Relaxed point defects in SrIn2O4 (Fd-3m)

Each is one defect in a periodic cell, named by the atoms that it adds and removes. Nearby atoms may have rearranged, and its site needn't be the most stable one. Unless it was free, the lattice is the bulk crystal's, which may come from another functional.

O in place of one Sr atom (In16O33Sr7, charge -4), loosely relaxed in r2SCAN:
56
Lattice="0 0 9.4707 0 -9.4707 0 9.4707 0 0" pbc="T T T"
In 4.754 -0.137 0.04
O 5.138 -7.41 0.085
In 7.358 -6.967 0.068
O 2.185 -4.475 0.113
O 0.154 -2.474 0.214
O 8.113 -8.79 0.33
O 6.439 -1.226 0.44
Sr 5.976 -3.411 1.165
In 7.288 -0.043 2.148
O 0.21 -4.505 2.201
O 2.256 -2.571 2.231
O 5.018 -9.251 2.268
O 6.933 -7.152 2.269
In 4.797 -7.12 2.318
In 2.391 -4.792 2.273
O 2.636 -6.937 2.471
O 4.598 -4.892 2.456
In 0.079 -2.335 2.473
O 7.4 -2.327 2.719
O 9.437 -0.231 2.702
Sr 8.382 -5.905 3.539
Sr 3.523 -1.066 3.489
O 4.607 -6.925 4.546
O 2.564 -4.92 4.478
In 2.411 -7.109 4.639
O 7.279 -0.138 4.602
In 4.745 -4.746 4.662
O 9.339 -2.198 4.739
In 0.025 -9.441 4.777
In 7.115 -2.331 4.788
O 6.913 -4.592 4.883
O 4.834 -2.543 4.867
O 2.274 -9.26 4.975
O 0.241 -7.209 4.955
Sr 5.937 -8.233 5.938
Sr 1.295 -3.583 5.886
O 0.219 -9.206 6.927
O 2.324 -7.184 6.882
O 4.823 -4.667 6.883
O 6.845 -2.552 6.919
In 7.072 -4.731 7.071
In 4.65 -2.427 7.086
In 2.405 -9.384 7.173
In 0.098 -7.018 7.151
O 7.35 -6.885 7.246
O 9.248 -4.75 7.161
O 2.445 -2.091 7.209
O 4.64 -0.221 7.258
Sr 8.253 -1.089 8.34
Sr 3.565 -6.001 8.483
O 0.1 -6.632 9.211
O 4.332 -2.555 9.171
O 7.272 -4.82 9.263
O 2.641 -0.147 9.319
In 0.025 -4.598 9.416
In 2.296 -2.283 9.47

O in place of one Sr atom (In16O33Sr7, charge +3, atomic moments summing to 0.8 μB), loosely relaxed in r2SCAN:
56
Lattice="0 0 9.4707 0 -9.4707 0 9.4707 0 0" pbc="T T T"
O 6.97 -9.257 0.186
O 4.885 -7.307 0.184
O 2.169 -4.574 0.19
O 0.218 -2.494 0.184
Sr 5.925 -3.546 1.244
O 1.138 -8.351 1.755
O 4.903 -9.297 2.177
O 6.937 -7.252 2.177
O 0.168 -4.542 2.183
O 2.216 -2.504 2.178
In 7.053 -9.409 2.335
In 4.803 -7.146 2.33
In 2.322 -4.643 2.337
In 0.058 -2.401 2.333
O 4.433 -5.035 2.437
O 7.409 -2.057 2.434
O 0.277 -9.135 2.516
O 1.922 -7.491 2.475
Sr 8.384 -5.997 3.518
Sr 3.497 -1.106 3.537
O 4.446 -7.01 4.449
O 2.461 -5.015 4.448
O 9.365 -2.092 4.462
O 7.374 -0.101 4.457
In 4.727 -4.755 4.671
In 7.122 -2.36 4.66
O 6.936 -4.575 4.783
O 4.915 -2.555 4.792
In 0.023 -9.436 4.891
In 2.329 -7.13 4.887
O 2.188 -9.291 4.988
O 0.173 -7.27 5.014
Sr 5.925 -8.279 5.883
Sr 1.181 -3.553 5.887
O 4.896 -4.59 6.839
O 6.955 -2.534 6.835
O 0.181 -9.293 7.029
O 2.203 -7.28 7.023
In 7.101 -4.732 7.034
In 4.752 -2.382 7.042
In 2.369 -9.463 7.121
In 0.015 -7.107 7.15
O 7.291 -6.932 7.299
O 9.312 -4.915 7.305
O 2.547 -2.189 7.29
O 4.568 -0.175 7.29
Sr 3.563 -5.907 8.33
Sr 8.278 -1.197 8.319
O 7.272 -4.892 9.278
O 4.585 -2.202 9.282
O 2.609 -0.222 9.321
O 9.257 -6.875 9.354
In 7.036 -7.077 9.461
In 9.456 -4.65 9.468
In 2.395 -2.432 9.457
In 4.824 -0.017 9.459

O in place of one Sr atom (In16O33Sr7, charge +1, atomic moments summing to 0.9 μB), loosely relaxed in r2SCAN:
56
Lattice="0 0 9.4707 0 -9.4707 0 9.4707 0 0" pbc="T T T"
O 6.918 -9.274 0.173
O 4.917 -7.3 0.182
O 2.177 -4.548 0.179
O 0.204 -2.55 0.173
Sr 5.914 -3.534 1.267
O 1.144 -8.325 1.822
O 4.908 -9.315 2.201
O 6.937 -7.25 2.199
O 0.163 -4.549 2.205
O 2.227 -2.519 2.193
In 7.063 -9.403 2.303
In 4.808 -7.163 2.315
In 2.316 -4.655 2.312
In 0.074 -2.408 2.305
O 4.425 -5.053 2.415
O 7.43 -2.048 2.413
O 0.276 -9.12 2.572
O 1.916 -7.481 2.574
Sr 8.42 -6.039 3.538
Sr 3.446 -1.066 3.557
O 4.445 -7.006 4.442
O 2.471 -5.021 4.434
O 9.384 -2.081 4.441
O 7.4 -0.098 4.431
In 4.74 -4.744 4.631
In 7.136 -2.356 4.625
O 6.942 -4.566 4.727
O 4.927 -2.545 4.718
In 0.042 -9.428 4.933
In 2.338 -7.123 4.961
O 2.2 -9.279 5.08
O 0.178 -7.26 5.106
Sr 5.935 -8.293 5.845
Sr 1.174 -3.565 5.86
O 4.896 -4.58 6.775
O 6.96 -2.522 6.777
In 7.102 -4.728 7.026
In 4.749 -2.366 7.013
O 0.15 -9.324 7.062
O 2.222 -7.25 7.079
O 7.223 -6.91 7.242
O 2.568 -2.247 7.217
O 4.617 -0.192 7.223
In 2.365 -9.467 7.252
In 9.467 -7.109 7.272
O 9.276 -4.865 7.254
Sr 3.615 -5.861 8.348
Sr 8.241 -1.236 8.346
O 7.189 -4.821 9.243
O 4.644 -2.272 9.228
O 2.603 -0.234 9.347
In 7.102 -7.065 9.442
O 9.232 -6.875 9.374
In 2.405 -2.36 9.424
In 4.727 -0.035 9.438
In 9.432 -4.744 9.453

O in place of one Sr atom (In16O33Sr7, charge -1, atomic moments summing to 0.9 μB), loosely relaxed in r2SCAN:
56
Lattice="0 0 9.4707 0 -9.4707 0 9.4707 0 0" pbc="T T T"
In 7.199 -7.107 0.01
O 5.01 -7.284 0.119
O 2.19 -4.415 0.127
O 6.959 -9.3 0.174
O 0.161 -2.487 0.154
Sr 5.921 -3.586 1.213
O 2.535 -6.887 1.817
O 4.974 -9.307 2.161
O 6.946 -7.241 2.218
O 0.175 -4.445 2.163
O 2.231 -2.455 2.214
In 4.81 -7.158 2.277
In 2.329 -4.589 2.278
In 0.017 -2.25 2.341
In 7.17 -9.453 2.364
O 4.464 -4.997 2.447
O 7.274 -2.184 2.507
O 9.299 -0.118 2.634
O 1.583 -7.395 2.681
Sr 8.515 -6.027 3.447
Sr 3.54 -1.048 3.544
O 4.393 -7.054 4.404
O 2.433 -5.052 4.406
O 9.259 -2.245 4.58
O 7.194 -0.227 4.611
In 4.682 -4.821 4.656
In 7.067 -2.446 4.674
O 6.892 -4.709 4.78
O 4.826 -2.638 4.801
In 9.422 -0.039 4.791
In 2.28 -7.188 4.862
O 2.163 -9.353 5.019
O 0.119 -7.321 5.064
Sr 5.883 -8.219 5.873
Sr 1.217 -3.591 5.858
O 4.817 -4.7 6.844
O 6.875 -2.64 6.845
O 0.161 -9.353 6.984
O 2.227 -7.283 6.984
In 7.083 -4.808 7.033
In 4.707 -2.437 7.049
In 0.01 -7.147 7.232
O 9.291 -4.886 7.218
O 2.544 -2.233 7.247
O 4.629 -0.225 7.196
In 2.365 -0.024 7.183
O 7.276 -6.971 7.281
Sr 8.215 -1.231 8.257
Sr 3.486 -5.96 8.43
O 7.242 -4.861 9.241
O 4.633 -2.25 9.248
O 9.326 -6.846 9.342
O 2.634 -0.15 9.294
In 9.459 -4.692 9.431
In 4.775 -0.026 9.424
In 2.365 -2.256 9.46

O in place of one Sr atom (In16O33Sr7, charge -3, atomic moments summing to 0.9 μB), loosely relaxed in r2SCAN:
56
Lattice="0 0 9.4707 0 -9.4707 0 9.4707 0 0" pbc="T T T"
In 7.284 -7.003 0.038
In 0.022 -4.668 0.016
In 2.294 -2.293 0.005
In 4.693 -0.108 0.017
O 5.119 -7.415 0.081
O 2.19 -4.494 0.129
O 0.155 -2.521 0.241
O 7.974 -8.937 0.264
O 6.54 -1.049 0.29
Sr 5.999 -3.351 1.155
O 5.02 -9.29 2.225
O 6.952 -7.238 2.22
O 2.265 -2.563 2.234
In 4.797 -7.128 2.323
In 2.427 -4.777 2.295
O 0.226 -4.501 2.25
In 7.264 -0.029 2.261
O 4.663 -4.889 2.438
O 2.654 -6.921 2.48
In 0.087 -2.316 2.471
O 7.383 -2.254 2.698
O 9.409 -0.195 2.677
Sr 8.364 -5.937 3.512
Sr 3.527 -1.066 3.509
O 4.637 -6.927 4.538
O 2.614 -4.907 4.488
O 7.281 -0.125 4.614
In 2.423 -7.09 4.651
In 4.783 -4.74 4.661
O 9.335 -2.17 4.738
In 0.038 -9.408 4.758
In 7.12 -2.331 4.787
O 6.953 -4.583 4.894
O 4.86 -2.538 4.863
O 2.267 -9.243 4.971
O 0.244 -7.182 4.958
Sr 1.273 -3.614 5.873
Sr 5.93 -8.243 5.964
O 0.213 -9.189 6.915
O 2.302 -7.175 6.896
O 4.84 -4.643 6.896
O 6.843 -2.561 6.922
In 7.082 -4.729 7.094
In 4.647 -2.414 7.081
In 2.387 -9.39 7.161
In 0.088 -7.015 7.161
O 9.27 -4.766 7.24
O 2.44 -2.127 7.219
O 4.599 -0.217 7.249
O 7.336 -6.883 7.264
Sr 8.373 -1.215 8.216
Sr 3.577 -5.99 8.461
O 4.376 -2.423 9.214
O 9.445 -6.735 9.271
O 7.255 -4.827 9.299
O 2.582 -0.149 9.303

O in place of one In atom (In15O33Sr8, charge +1, atomic moments summing to 1.7 μB), loosely relaxed in r2SCAN:
56
Lattice="0 0 9.4707 0 -9.4707 0 9.4707 0 0" pbc="T T T"
O 6.864 -9.315 0.099
O 4.805 -7.344 0.099
In 9.402 -4.767 0.085
O 2.108 -4.618 0.081
O 0.131 -2.578 0.215
Sr 1.226 -8.231 1.154
Sr 5.899 -3.48 1.218
O 4.861 -9.367 2.113
O 6.859 -7.296 2.144
O 4.468 -5.037 2.174
In 2.407 -4.748 2.198
O 2.229 -2.597 2.185
In 7.087 -9.463 2.311
In 4.688 -7.136 2.325
O 0.218 -4.559 2.295
In 0.033 -2.33 2.373
O 9.309 -0.101 2.487
O 7.328 -2.153 2.559
O 2.388 -6.841 2.677
Sr 8.238 -5.97 3.525
Sr 3.524 -1.175 3.547
O 4.482 -7.356 4.441
O 7.328 -0.081 4.535
O 9.39 -2.048 4.565
In 9.463 -9.366 4.696
In 2.416 -7.215 4.795
In 7.18 -2.298 4.762
O 2.14 -9.345 4.927
O 0.252 -7.154 4.954
O 7.638 -4.325 5.047
O 5.068 -2.186 4.954
O 3.083 -4.906 5.06
O 4.458 -4.816 5.167
Sr 1.077 -3.667 5.786
Sr 5.938 -8.331 5.971
O 4.824 -4.632 6.522
O 0.108 -9.24 6.922
O 2.224 -7.303 6.991
In 4.691 -2.246 7.032
In 7.297 -4.664 7.092
O 6.843 -2.553 7.058
In 2.276 -0.041 7.116
In 0.008 -7.082 7.157
O 7.26 -6.832 7.231
O 2.465 -2.27 7.155
O 4.466 -0.134 7.285
O 9.427 -4.904 7.403
Sr 3.584 -5.857 8.256
Sr 8.309 -1.185 8.315
O 4.48 -2.311 9.191
O 9.203 -6.95 9.349
O 7.188 -4.891 9.277
O 2.452 -0.274 9.284
In 7.009 -7.113 9.434
In 2.301 -2.44 9.388
In 4.666 -0.052 9.445

O in place of one In atom (In15O33Sr8, charge -1), loosely relaxed in r2SCAN:
56
Lattice="0 0 9.4707 0 -9.4707 0 9.4707 0 0" pbc="T T T"
In 4.564 -9.382 0.037
In 0.07 -4.891 0.046
O 4.8 -7.232 0.071
O 2.204 -4.639 0.093
O 6.772 -9.313 0.18
O 0.12 -2.676 0.181
Sr 5.899 -3.567 0.911
Sr 1.195 -8.284 1.244
O 6.859 -7.295 2.158
In 4.722 -6.979 2.249
O 4.517 -4.909 2.213
O 2.132 -2.59 2.169
O 4.769 -9.157 2.275
O 0.273 -4.683 2.286
In 2.451 -4.731 2.264
In 9.397 -2.444 2.341
In 7.01 -0.032 2.341
O 9.218 -0.229 2.395
O 7.176 -2.252 2.537
O 2.541 -6.904 2.599
Sr 8.115 -5.862 3.537
Sr 3.645 -1.366 3.494
O 9.339 -2.141 4.483
O 7.299 -0.082 4.49
In 9.437 -0.018 4.613
In 2.221 -7.27 4.668
O 4.425 -6.7 4.675
O 2.737 -5.04 4.705
O 2.204 -9.396 4.773
O 0.096 -7.278 4.794
In 7.112 -2.338 4.824
O 4.11 -5.33 5.118
O 7.486 -4.374 5.161
O 5.071 -2.01 5.157
Sr 5.837 -8.378 5.872
Sr 1.044 -3.601 5.86
O 0.145 -9.335 6.79
O 2.143 -7.349 6.811
In 9.408 -7.16 7.05
In 2.314 -0.078 7.036
O 7.102 -2.354 7.095
O 7.206 -6.95 7.214
In 7.194 -4.631 7.209
O 2.508 -2.278 7.219
In 4.826 -2.273 7.205
O 9.424 -5.013 7.355
O 4.459 -0.061 7.355
O 5.203 -4.266 7.759
Sr 3.559 -5.854 8.031
Sr 8.418 -1.028 8.45
O 9.269 -7.146 9.243
O 2.323 -0.199 9.235
In 7.05 -7.153 9.415
O 7.443 -5.04 9.427
In 2.292 -2.403 9.42
O 4.417 -2.023 9.443

O in place of one In atom (In15O33Sr8, charge -3), loosely relaxed in r2SCAN:
56
Lattice="0 0 9.4707 0 -9.4707 0 9.4707 0 0" pbc="T T T"
In 4.611 -9.328 0.016
In 2.397 -2.391 -0.001
O 6.849 -9.251 0.097
O 4.844 -7.166 0.104
O 2.291 -4.637 0.084
O 0.231 -2.67 0.128
Sr 5.852 -3.65 0.92
Sr 1.185 -8.228 1.208
O 4.88 -9.264 2.147
O 6.966 -7.291 2.144
O 0.269 -4.681 2.169
O 2.209 -2.591 2.191
O 4.562 -4.943 2.341
In 2.484 -4.764 2.325
In 9.455 -2.472 2.29
O 9.276 -0.268 2.31
In 7.07 -0.045 2.267
In 4.768 -7.048 2.411
O 7.224 -2.28 2.431
O 2.541 -6.93 2.53
Sr 3.674 -1.267 3.535
Sr 8.235 -5.872 3.557
O 9.349 -2.181 4.414
O 7.388 -0.12 4.391
O 4.5 -7.408 4.495
O 2.112 -5.064 4.546
In 0.031 -0.032 4.574
In 2.425 -7.224 4.695
O 2.166 -9.446 4.821
O 0.169 -7.343 4.775
In 7.156 -2.352 4.751
O 7.371 -4.406 5.085
O 5.16 -1.872 5.162
O 3.116 -4.642 5.593
Sr 5.966 -8.505 5.885
Sr 1.086 -3.454 5.984
O 0.125 -9.362 6.798
O 2.137 -7.376 6.859
In 9.431 -7.158 6.987
O 7.192 -2.352 7.031
In 2.326 -0.039 7.064
O 7.236 -6.908 7.192
In 7.222 -4.625 7.161
In 4.853 -2.257 7.189
O 9.428 -5.005 7.306
O 2.585 -2.176 7.307
O 4.478 -0.041 7.369
O 5.264 -4.219 7.785
Sr 3.6 -5.811 7.906
Sr 8.458 -1.049 8.462
O 9.292 -7.11 9.185
O 2.366 -0.173 9.283
In 7.06 -7.093 9.406
O 7.495 -4.983 9.394
O 4.509 -1.994 9.44
In 0.14 -4.887 9.457

O in place of one In atom (In15O33Sr8, charge -5), loosely relaxed in r2SCAN:
56
Lattice="0 0 9.4707 0 -9.4707 0 9.4707 0 0" pbc="T T T"
In 4.681 -9.367 0.088
O 6.952 -9.265 0.143
O 4.949 -7.202 0.088
O 2.277 -4.638 0.052
O 0.221 -2.591 0.096
In 2.388 -2.352 0.08
O 4.348 -1.907 0.675
Sr 5.881 -3.662 0.986
Sr 1.099 -8.183 1.179
O 0.091 -4.698 1.937
O 5.056 -9.121 2.243
O 7.103 -7.183 2.157
In 7.183 -9.432 2.32
In 2.35 -4.86 2.315
O 4.464 -4.934 2.306
O 2.072 -2.683 2.274
In 9.409 -2.513 2.281
O 2.648 -7.093 2.448
O 7.25 -2.227 2.429
O 9.37 -0.296 2.384
In 4.844 -6.987 2.462
Sr 3.648 -1.216 3.283
Sr 8.461 -5.816 3.682
O 1.521 -5.29 4.199
O 9.343 -2.29 4.446
O 7.457 -0.142 4.433
O 4.493 -7.287 4.576
In 2.395 -7.15 4.667
In 7.126 -2.361 4.693
In 0.11 -0.162 4.659
O 0.11 -7.525 4.825
O 2.251 -9.461 4.873
O 7.119 -4.454 5
O 5.139 -1.676 4.982
Sr 5.862 -8.636 5.849
Sr 1.373 -3.61 5.824
O 3.586 -4.246 6.035
In 4.574 -2.571 6.799
O 7.15 -2.394 6.849
O 0.169 -9.38 6.881
O 2.169 -7.321 6.866
In 9.411 -7.181 6.946
In 2.375 -9.465 7.136
O 7.17 -6.939 7.15
O 9.374 -4.983 7.147
In 7.157 -4.616 7.099
O 2.431 -2.102 7.431
O 4.529 -0.276 7.459
Sr 3.725 -5.751 7.899
O 5.358 -4.01 8.114
Sr 8.351 -1.164 8.332
O 9.3 -7.065 9.086
O 7.506 -4.967 9.282
In 0.141 -4.816 9.296
In 7.108 -7.07 9.391
O 2.437 -0.056 9.355

O in place of one In atom (In15O33Sr8, charge +2, atomic moments summing to 2.6 μB), loosely relaxed in r2SCAN:
56
Lattice="0 0 9.4707 0 -9.4707 0 9.4707 0 0" pbc="T T T"
O 6.873 -9.284 0.073
In 9.41 -4.756 0.062
O 2.146 -4.631 0.095
O 4.803 -7.306 0.154
O 0.162 -2.587 0.223
Sr 1.205 -8.226 1.161
Sr 5.918 -3.439 1.207
O 4.894 -9.414 2.092
O 6.869 -7.309 2.136
O 4.48 -5.071 2.165
In 2.346 -4.777 2.217
O 2.228 -2.651 2.233
In 7.121 -9.466 2.289
O 0.174 -4.578 2.273
In 4.701 -7.229 2.359
In 0.023 -2.359 2.383
O 9.343 -0.145 2.509
O 7.326 -2.144 2.55
O 2.403 -6.835 2.676
Sr 8.237 -5.998 3.52
Sr 3.529 -1.173 3.55
O 4.478 -7.408 4.437
O 7.337 -0.062 4.52
O 9.318 -2.125 4.603
In 9.458 -9.388 4.712
In 2.421 -7.261 4.791
In 7.109 -2.227 4.753
O 2.113 -9.389 4.945
O 0.253 -7.162 4.94
O 3.154 -4.894 4.998
O 7.53 -4.313 5.008
O 5.029 -2.208 4.964
O 4.501 -4.786 5.156
Sr 1.174 -3.637 5.802
Sr 5.947 -8.328 5.976
O 4.831 -4.642 6.495
O 0.093 -9.225 6.929
O 2.206 -7.29 6.972
In 4.682 -2.215 7.034
In 9.464 -7.063 7.13
In 7.278 -4.633 7.127
O 6.838 -2.544 7.054
In 2.263 -0.027 7.138
O 7.243 -6.785 7.219
O 2.472 -2.253 7.195
O 4.453 -0.096 7.301
O 9.412 -4.856 7.358
Sr 3.584 -5.882 8.224
Sr 8.328 -1.192 8.316
O 4.493 -2.295 9.193
O 9.213 -6.924 9.318
O 7.194 -4.869 9.293
O 2.454 -0.258 9.312
In 7.024 -7.09 9.43
In 2.324 -2.425 9.419
In 4.672 -0.047 9.439

O in place of one In atom (In15O33Sr8, charge -2, atomic moments summing to 0.8 μB), loosely relaxed in r2SCAN:
56
Lattice="0 0 9.4707 0 -9.4707 0 9.4707 0 0" pbc="T T T"
In 4.61 -9.33 0.045
O 2.279 -4.637 0.015
O 6.836 -9.244 0.124
O 0.219 -2.671 0.092
O 4.857 -7.162 0.162
Sr 5.859 -3.656 0.914
Sr 1.186 -8.223 1.231
O 0.276 -4.688 2.148
O 4.853 -9.236 2.183
O 6.964 -7.274 2.158
In 2.454 -4.763 2.182
O 2.176 -2.608 2.162
In 9.424 -2.471 2.26
O 9.261 -0.265 2.312
In 7.053 -0.039 2.283
In 4.783 -7.014 2.439
O 4.511 -4.9 2.354
O 7.202 -2.277 2.425
O 2.517 -6.875 2.569
Sr 3.692 -1.342 3.496
Sr 8.252 -5.875 3.555
O 9.324 -2.194 4.385
O 7.377 -0.126 4.405
O 4.507 -7.316 4.521
In 0.023 -0.046 4.559
In 2.435 -7.338 4.674
O 2.248 -5.028 4.695
In 7.13 -2.365 4.744
O 0.221 -7.339 4.758
O 2.18 -0.036 4.801
O 7.352 -4.419 5.071
O 5.121 -1.957 5.167
O 3.123 -4.616 5.653
Sr 5.963 -8.482 5.881
Sr 0.988 -3.332 6.044
O 0.154 -9.375 6.777
O 2.168 -7.371 6.834
In 9.447 -7.168 6.981
O 7.21 -2.359 7.028
In 7.204 -4.639 7.143
In 2.347 -0.037 7.069
O 7.254 -6.925 7.198
In 4.877 -2.245 7.214
O 9.437 -5.016 7.256
O 2.595 -2.171 7.304
O 4.499 -0.032 7.387
O 5.24 -4.234 7.759
Sr 3.659 -5.898 7.984
Sr 8.449 -1.012 8.465
O 9.32 -7.108 9.176
O 2.368 -0.156 9.283
In 7.081 -7.101 9.418
O 7.489 -4.989 9.366
In 0.122 -4.885 9.411
In 2.386 -2.372 9.451
O 4.503 -1.995 9.457

O in place of one In atom (In15O33Sr8, charge -4, atomic moments summing to 0.9 μB), relaxed in r2SCAN:
56
Lattice="0 0 9.4707 0 -9.4707 0 9.4707 0 0" pbc="T T T"
In 2.404 -2.297 0.044
O 7.05 -9.239 0.137
O 5.018 -7.225 0.128
O 2.243 -4.525 0.069
O 0.236 -2.489 0.148
Sr 5.863 -3.655 0.97
Sr 1.05 -8.287 1.155
O 0.14 -4.594 1.978
O 5.036 -9.266 2.113
O 7.089 -7.232 2.202
O 4.469 -4.992 2.234
O 2.209 -2.588 2.236
In 2.38 -4.827 2.286
In 9.459 -2.471 2.343
In 7.168 -0.011 2.327
O 2.564 -7.082 2.366
In 4.8 -7.062 2.376
O 7.242 -2.256 2.435
O 9.341 -0.298 2.491
Sr 3.595 -1.057 3.44
Sr 8.487 -5.793 3.636
O 1.683 -5.229 4.231
O 4.416 -7.454 4.424
O 9.316 -2.319 4.532
O 7.367 -0.216 4.476
In 2.34 -7.183 4.623
In 7.025 -2.421 4.69
In 0.014 -0.156 4.727
O 0.078 -7.489 4.844
O 2.136 -9.439 4.915
O 7.115 -4.507 4.973
O 5.005 -1.869 5.03
Sr 5.93 -8.445 5.837
Sr 1.446 -3.593 5.865
O 3.731 -4.353 6.328
O 2.151 -7.292 6.832
O 6.953 -2.46 6.907
O 0.144 -9.321 6.952
In 9.436 -7.12 6.98
In 4.662 -2.449 7.049
In 2.362 -9.42 7.122
In 7.143 -4.683 7.06
O 7.248 -6.928 7.203
O 9.388 -4.898 7.154
O 4.533 -0.061 7.346
O 2.453 -2.043 7.374
O 5.274 -4.334 7.979
Sr 3.586 -5.931 8.165
Sr 8.309 -1.216 8.278
O 9.371 -6.946 9.142
O 7.49 -4.913 9.29
In 0.115 -4.725 9.322
In 7.169 -7.05 9.441
O 4.536 -2.03 9.392
O 2.531 -0.058 9.376
In 4.764 -9.379 9.451

Sr in place of one O atom (In16O31Sr9, charge +2), relaxed in r2SCAN:
56
Lattice="0 0 9.4707 0 -9.4707 0 9.4707 0 0" pbc="T T T"
In 4.875 -9.431 0.04
In 7.22 -7.04 0.02
In 2.482 -2.318 0.069
Sr 0.406 -9.313 0.159
O 7.207 -9.27 0.191
O 5.103 -7.25 0.22
O 2.186 -4.46 0.162
O 0.166 -2.366 0.2
Sr 5.979 -3.535 1.217
O 5.1 -9.234 2.211
Sr 0.512 -7.219 2.235
O 0.169 -4.66 2.182
O 2.183 -2.527 2.247
O 7.237 -7.187 2.269
In 7.214 -9.437 2.429
In 4.937 -7.059 2.401
In 2.462 -4.644 2.359
In 0.018 -2.399 2.447
O 4.611 -4.911 2.563
O 7.333 -2.161 2.569
O 9.45 -0.11 2.566
Sr 3.536 -1.026 3.458
Sr 8.189 -5.627 3.861
O 4.628 -6.906 4.55
O 2.492 -4.956 4.525
O 9.249 -2.25 4.632
O 7.338 -0.163 4.627
In 6.977 -2.319 4.721
O 0.184 -7.303 4.807
In 2.472 -7.134 4.801
In 4.627 -4.68 4.798
O 4.748 -2.466 4.897
In 0.031 -0.067 4.856
O 2.188 -9.344 5.008
O 6.728 -4.469 4.991
Sr 5.967 -8.252 5.952
Sr 1.292 -3.498 5.954
O 2.209 -7.247 6.924
O 6.737 -2.618 6.858
O 4.763 -4.593 7.014
In 2.487 -9.421 7.147
O 0.178 -9.274 7.105
In 0.041 -7.026 7.064
In 6.991 -4.751 7.142
In 4.641 -2.372 7.119
O 9.271 -4.839 7.207
O 7.356 -6.902 7.292
O 4.657 -0.146 7.334
O 2.511 -2.104 7.388
Sr 8.061 -1.388 8.074
Sr 3.516 -6.009 8.447
O -0.001 -6.903 9.347
O 7.351 -4.847 9.293
In 0.034 -4.611 9.401
O 4.651 -2.143 9.352
O 2.679 -0.057 9.415

Sr in place of one O atom (In16O31Sr9, charge +4), loosely relaxed in r2SCAN:
56
Lattice="0 0 9.4707 0 -9.4707 0 9.4707 0 0" pbc="T T T"
O 2.556 -9.431 0.043
In 4.853 -9.433 0.005
In 7.221 -7.013 0.05
O 0.07 -6.902 0.045
In 0.036 -4.61 0.018
Sr 0.114 -9.314 0.095
In 2.445 -2.244 0.051
O 7.109 -9.284 0.18
O 5.029 -7.238 0.239
O 2.216 -4.416 0.249
O 0.173 -2.332 0.175
Sr 5.949 -3.528 1.247
Sr 1.829 -7.876 1.87
O 4.977 -9.185 2.192
O 7.165 -7.226 2.241
O 0.254 -4.43 2.203
O 2.249 -2.291 2.256
In 7.187 -9.419 2.439
In 5.103 -7.048 2.387
O 4.438 -5.021 2.439
In 2.395 -4.373 2.388
In 0.044 -2.257 2.434
O 0.028 -9.434 2.548
O 7.343 -2.104 2.524
Sr 8.479 -5.828 3.622
Sr 3.677 -1.022 3.659
O 4.423 -7.03 4.422
O 2.43 -5.032 4.426
O 9.283 -2.149 4.616
O 7.28 -0.16 4.618
In 4.692 -4.786 4.694
In 7.054 -2.421 4.655
O 6.85 -4.674 4.805
O 4.81 -2.642 4.826
In 9.469 -9.443 4.854
O 2.197 -9.206 4.966
O 0.251 -7.263 5.006
In 2.391 -7.063 5.086
Sr 5.939 -8.185 5.946
Sr 1.252 -3.507 5.923
O 6.749 -2.734 6.748
O 4.805 -4.682 6.856
O 0.171 -9.303 7.102
O 2.24 -7.254 7.147
In 7.06 -4.821 7.054
In 4.652 -2.427 7.062
In 2.438 -9.434 7.18
In 0.052 -7.015 7.196
O 9.319 -4.842 7.298
O 4.619 -0.167 7.29
O 7.375 -6.946 7.36
O 2.524 -2.11 7.352
Sr 7.987 -1.463 8.031
Sr 3.601 -5.843 8.465
O 7.328 -4.836 9.292
O 4.633 -2.15 9.297

Sr in place of one O atom (In16O31Sr9, charge +3, atomic moments summing to 0.5 μB), loosely relaxed in r2SCAN:
56
Lattice="0 0 9.4707 0 -9.4707 0 9.4707 0 0" pbc="T T T"
In 4.929 -9.443 0.026
In 7.191 -7.03 0.004
O 2.163 -4.426 0.125
O 0.196 -2.316 0.15
In 2.561 -2.29 0.084
Sr 0.482 -9.249 0.219
O 7.218 -9.238 0.225
O 5.079 -7.239 0.227
Sr 6.015 -3.665 1.299
O 0.133 -4.591 2.144
O 5.077 -9.232 2.214
O 2.187 -2.479 2.231
O 7.159 -7.181 2.28
In 2.356 -4.594 2.302
In 7.183 -9.463 2.44
Sr 0.047 -7.088 2.373
In 5.008 -7.081 2.39
In 0.007 -2.339 2.38
O 4.428 -5.008 2.487
O 7.321 -2.163 2.545
O 9.416 -0.102 2.611
Sr 3.541 -1.01 3.478
O 4.431 -6.997 4.465
O 2.298 -5.017 4.458
Sr 8.926 -5 4.477
O 9.277 -2.395 4.602
O 7.328 -0.251 4.648
In 4.582 -4.769 4.718
In 6.927 -2.394 4.667
O 6.717 -4.65 4.819
O 0.133 -7.334 4.874
In 2.353 -7.186 4.86
O 4.7 -2.571 4.858
In 0 -0.128 4.893
O 2.151 -9.378 5.036
Sr 6 -8.174 5.832
Sr 1.502 -3.363 6.032
O 6.803 -2.702 6.771
O 4.725 -4.635 6.919
O 2.196 -7.267 6.975
In 0.02 -7.084 7.126
In 6.945 -4.803 7.079
O 9.312 -4.847 7.059
In 4.732 -2.385 7.11
In 2.555 -9.406 7.174
O 0.194 -9.325 7.15
O 7.34 -6.92 7.303
O 4.767 -0.141 7.294
O 2.654 -2.053 7.442
Sr 7.992 -1.357 8.112
Sr 3.508 -5.996 8.459
O 7.354 -4.822 9.213
In 0.021 -4.568 9.335
O 9.438 -6.855 9.361
O 4.772 -2.183 9.354
O 2.751 -0.063 9.407
